Relaxed crystal structures

Mn3Ga2Al (Cmmm), relaxed in PBE:
{"group": "Cmmm", "cell": {"a": 3.83, "b": 11.511, "c": 3.633}, "sites": [["Al", "2a", 0, 0, 0], ["Ga", "4i", 0, 0.3351, 0], ["Mn", "2c", 0.5, 0, 0.5], ["Mn", "4j", 0, 0.1669, 0.5]]}
